Relaxed structures: Pm-3m PbTiO3(110) on F-43m BP(110)

2 cells of PbTiO3(110) on 3 of BP(110), with [1-10] along [1-1-2]; the film is strained by −0.2% and −0.2% in the plane and +0.3% along its normal. The learned potential PET-MAD placed the film on the substrate, for up to three pairs of terminations. DFT then relaxed up to 6 Å on each side of the interface, with the rest of the substrate held and the rest of the film rigid, and the same atoms of each slab alone.

The interface (42 B, 42 O, 42 P, 14 Pb and 14 Ti atoms), relaxed in r2SCAN+rVV10:
154
Lattice="3.201 4.527 0 -6.4021 4.527 0 0 0 56" pbc="T T F"
P 0 1.087 7.164
P -3.201 5.614 7.164
P 0 5.614 7.164
B -1.599 2.029 7.635
B -4.801 6.556 7.635
B -1.599 6.556 7.635
B 0 0.004 8.883
P -4.801 3.427 8.905
P -1.6 3.427 8.905
P 1.601 3.427 8.905
B -3.201 4.531 8.883
B 0 4.531 8.883
P 0.001 1.128 10.503
B -1.599 2.262 10.516
P -3.2 5.655 10.503
P 0.001 5.655 10.503
B -4.801 6.789 10.516
B -1.6 6.789 10.516
B 0 0 12.109
P -4.802 3.395 12.109
P -1.601 3.395 12.109
P 1.601 3.395 12.109
B -3.201 4.527 12.109
B 0 4.527 12.109
P 0 1.132 13.71
B -1.6 2.264 13.71
B 1.6 2.263 13.71
P -3.201 5.659 13.71
P 0 5.659 13.71
B -1.601 6.79 13.71
B 0 0 15.31
P -4.802 3.395 15.31
P -1.601 3.395 15.31
P 1.601 3.395 15.31
B -3.201 4.527 15.31
B 0 4.527 15.31
P 0 1.132 16.911
B -1.6 2.264 16.911
B 1.6 2.263 16.911
P -3.201 5.659 16.911
P 0 5.659 16.911
B -1.601 6.79 16.911
B 0 0 18.511
P -4.802 3.395 18.511
P -1.601 3.395 18.511
P 1.601 3.395 18.511
B -3.201 4.527 18.511
B 0 4.527 18.511
P 0 1.132 20.112
B -1.6 2.264 20.112
B 1.6 2.263 20.112
P -3.201 5.659 20.112
P 0 5.659 20.112
B -1.601 6.79 20.112
B 0 0 21.712
P -4.802 3.395 21.712
P -1.601 3.395 21.712
P 1.601 3.395 21.712
B -3.201 4.527 21.712
B 0 4.527 21.712
P -0.001 1.124 23.316
B -1.601 2.251 23.306
B 1.596 2.262 23.315
P -3.2 5.661 23.319
P -0.003 5.655 23.312
B -1.595 6.792 23.321
P -4.795 3.4 24.927
P -1.605 3.393 24.898
P 1.593 3.39 24.921
B -3.192 4.535 24.932
B -0.014 4.52 24.918
B -3.201 9.034 24.911
P 0.006 1.102 26.498
B -1.603 2.174 26.478
P -3.2 5.694 26.524
P -0.04 5.674 26.52
B -4.812 6.765 26.508
B -1.61 6.845 26.566
P -1.601 3.472 27.847
B -0.009 4.383 27.95
P 1.567 3.343 28.108
B -0.125 0.096 28.2
P -4.788 3.441 28.235
B -3.166 4.581 28.159
O -0.443 0.944 29.294
O -2.928 5.247 29.413
Pb -0.533 5.744 30.002
O -1.909 2.981 30.662
Pb -3.698 7.463 30.684
Ti -0.396 1.88 30.912
Ti -3.44 4.299 31.058
O -4.951 5.419 31.096
O 0.52 3.157 32.057
O -1.059 0.814 32.214
O -2.452 5.279 32.183
O -4.186 3.079 32.291
Ti 1.173 4.173 33.553
Pb -5.241 5.269 33.648
Ti -1.941 6.481 33.623
O -3.462 7.545 33.565
Pb -2.004 2.979 33.655
O -0.213 5.353 33.734
O 0.527 3.019 34.949
O -1.036 0.754 34.979
O -4.292 3.035 35.015
O -2.676 5.284 34.979
Ti -0.296 1.901 36.38
O -1.897 3.032 36.38
Ti -3.497 4.164 36.38
O -5.098 5.296 36.38
Pb -0.296 5.296 36.38
Pb -3.497 7.559 36.38
O 0.504 3.032 37.774
O -2.697 5.296 37.774
O 2.105 5.296 37.774
O -1.096 7.559 37.774
Pb -1.897 3.032 39.167
Ti 1.304 4.164 39.167
Pb -5.098 5.296 39.167
O -0.296 5.296 39.167
Ti -1.897 6.427 39.167
O -3.497 7.559 39.167
O 0.504 3.032 40.56
O -2.697 5.296 40.56
O 2.105 5.296 40.56
O -1.096 7.559 40.56
Ti -0.296 1.901 41.953
O -1.897 3.032 41.953
Ti -3.497 4.164 41.953
O -5.098 5.296 41.953
Pb -0.296 5.296 41.953
Pb -3.497 7.559 41.953
O 0.504 3.032 43.347
O -2.697 5.296 43.347
O 2.105 5.296 43.347
O -1.096 7.559 43.347
Pb -1.8 3.259 44.588
Pb -5.001 5.522 44.588
O -0.314 5.253 44.672
O -3.515 7.516 44.672
Ti 1.311 4.331 44.809
Ti -1.89 6.595 44.809
O 0.45 2.951 46.001
O -2.751 5.214 46.001
O 1.999 5.155 46.319
O -1.202 7.418 46.319
Ti -0.286 1.961 47.287
Ti -3.487 4.225 47.287
O -1.862 3.098 47.467
O -5.063 5.362 47.467
Pb -0.647 4.831 48.436
Pb -3.848 7.095 48.436
O 0.316 2.783 48.907
O -2.885 5.046 48.907

The strained slab of Pm-3m PbTiO3(110) alone (42 O, 14 Pb and 14 Ti atoms), relaxed in r2SCAN+rVV10:
70
Lattice="3.201 4.527 0 -6.4021 4.527 0 0 0 33.6" pbc="T T F"
O 0.165 2.492 7.105
O -3.036 4.755 7.105
Pb -0.796 4.547 7.638
Pb -3.997 6.81 7.638
O -2.039 2.768 8.524
O -5.24 5.032 8.525
Ti -0.471 1.619 8.667
Ti -3.672 3.882 8.668
O 1.788 4.774 9.582
O -1.413 7.038 9.582
O 0.243 2.583 9.991
O -2.959 4.846 9.991
Ti 1.137 3.99 11.142
Ti -2.064 6.254 11.142
O -0.496 4.917 11.265
O -3.697 7.181 11.265
Pb -1.983 2.913 11.362
Pb -5.184 5.177 11.362
O 1.952 4.998 12.547
O -1.249 7.262 12.547
O -2.857 4.982 12.65
O 0.344 2.719 12.65
Ti -0.46 1.61 13.999
O -2.061 2.741 13.999
Ti -3.662 3.873 13.999
O -5.262 5.005 13.999
Pb -0.46 5.005 13.999
Pb -3.662 7.268 13.999
O 0.34 2.741 15.393
O -2.861 5.005 15.393
O 1.94 5.005 15.393
O -1.261 7.268 15.393
Pb -2.061 2.741 16.786
Ti 1.14 3.873 16.786
Pb -5.262 5.005 16.786
O -0.46 5.005 16.786
Ti -2.061 6.137 16.786
O -3.662 7.268 16.786
O 0.34 2.741 18.179
O -2.861 5.005 18.179
O 1.94 5.005 18.179
O -1.261 7.268 18.179
Ti -0.46 1.61 19.572
O -2.061 2.741 19.572
Ti -3.662 3.873 19.572
O -5.262 5.005 19.572
Pb -0.46 5.005 19.572
Pb -3.662 7.268 19.572
O 0.34 2.741 20.966
O -2.861 5.005 20.966
O 1.94 5.005 20.966
O -1.261 7.268 20.966
Pb -1.965 2.968 22.207
Pb -5.166 5.231 22.207
O -0.478 4.962 22.291
O -3.679 7.225 22.291
Ti 1.146 4.041 22.428
Ti -2.055 6.304 22.428
O 0.285 2.66 23.619
O -2.916 4.924 23.619
O 1.835 4.864 23.938
O -1.366 7.127 23.938
Ti -0.451 1.67 24.906
Ti -3.652 3.934 24.906
O -2.026 2.808 25.086
O -5.227 5.071 25.086
Pb -0.811 4.541 26.055
Pb -4.012 6.804 26.055
O 0.151 2.492 26.526
O -3.05 4.755 26.526
